Relaxed structures from a DFT study of the aqueous cleavage of the Ti-N bond of Ti(OH)3-NHTi(OH)3 (a cluster model of the oxidised surface of a nitride of Ti) by HF with H3O⁺; 3 further explicit waters, its parts already together

They can include metastable forms and fragments. Learned potentials proposed many of the starting structures.

The reactants' complex (1 F, 17 H, 1 N, 10 O and 2 Ti atoms, charge +1, singlet), relaxed in B3LYP-D4 in a continuum of water:
31
pbc="F F F"
O -0.601 1.584 -2.752
Ti -0.029 0.428 -1.471
O 1.157 -0.6 -0.124
O -0.861 -1.042 -1.919
N -1.43 1.013 0
Ti -1.48 0.302 1.908
O -0.075 1.055 2.814
O -3.052 0.83 2.609
O -1.391 -1.447 1.79
F 0.472 -2.808 0.89
O 1.756 0.149 -2.673
O -0.83 -3.533 -1.235
O 2.302 1.138 1.545
O 1.111 2.108 -0.643
H -0.294 2.494 -2.894
H 1.735 -0.128 0.524
H -0.905 -2.031 -1.68
H -1.382 2.038 0.061
H -0.214 1.751 3.479
H -3.814 0.264 2.816
H -0.625 -2.061 1.486
H 1.549 1.149 2.186
H -2.348 0.805 -0.411
H 2.283 -0.643 -2.476
H 1.637 0.171 -3.636
H -1.702 -3.872 -0.981
H -0.339 -3.386 -0.38
H 0.911 -1.504 0.26
H 3.124 1.237 2.046
H 1.646 2.6 -1.285
H 1.688 1.942 0.145

The products' complex (1 F, 17 H, 1 N, 10 O and 2 Ti atoms, charge +1, singlet), relaxed in B3LYP-D4 in a continuum of water:
31
pbc="F F F"
O 2.493 -0.123 0.142
Ti 1.099 -0.637 1.101
O 1.706 -0.626 2.794
O 0.049 -1.044 -0.743
N 1.505 -2.761 0.934
Ti -3.051 0.774 -0.324
O -2.359 1.644 1.188
O -2.296 1.504 -1.866
O -2.531 -0.832 -0.164
F -4.884 0.851 -0.39
O -0.823 -1.282 1.814
O 0.334 2.368 -1.299
O 2.41 0.783 -2.385
O 0.256 1.222 1.039
H 2.548 0.175 -0.809
H 1.303 -0.975 3.606
H 0.307 -0.445 -1.463
H 1.392 -3.097 -0.026
H -2.545 2.589 1.314
H -2.103 0.929 -2.624
H 2.461 -2.983 1.225
H 3.179 1.282 -2.706
H 0.876 -3.313 1.524
H -1.084 -0.945 2.685
H -1.598 -1.141 1.195
H -0.566 2.094 -1.59
H 0.969 1.84 -1.827
H -0.949 -0.994 -0.684
H 2.248 0.103 -3.06
H 0.37 1.702 0.152
H -0.716 1.34 1.247

An intermediate (1 F, 17 H, 1 N, 10 O and 2 Ti atoms, charge +1, singlet), relaxed in B3LYP-D4 in a continuum of water:
31
pbc="F F F"
O -2.219 0.775 -0.905
Ti -0.161 0.58 -1.545
O -0.404 -1.412 0.088
O -0.178 1.728 -2.714
N 0.178 1.812 0.224
Ti 1.041 1.13 1.953
O 2.685 1.079 0.617
O 1.263 -0.669 2.193
O 1.975 2.262 2.989
F -0.604 1.236 2.769
O 1.662 0 -1.498
O -2.533 -0.297 1.51
O -0.383 -3.34 -1.802
O -0.892 -0.958 -2.797
H -2.472 0.398 -0.018
H 0.298 -1.352 0.771
H -0.388 -2.845 -0.947
H 0.765 2.575 -0.131
H 2.417 0.599 -0.237
H 2.136 -1.089 2.262
H 2.936 2.406 2.98
H -2.889 0.48 -1.541
H -0.719 2.247 0.461
H 2.213 0.259 -2.253
H -1.134 -3.952 -1.755
H -3.373 -0.51 1.945
H -2.022 0.254 2.135
H -1.23 -1.273 0.595
H 3.493 0.657 0.95
H -0.727 -0.863 -3.748
H -0.733 -1.918 -2.55
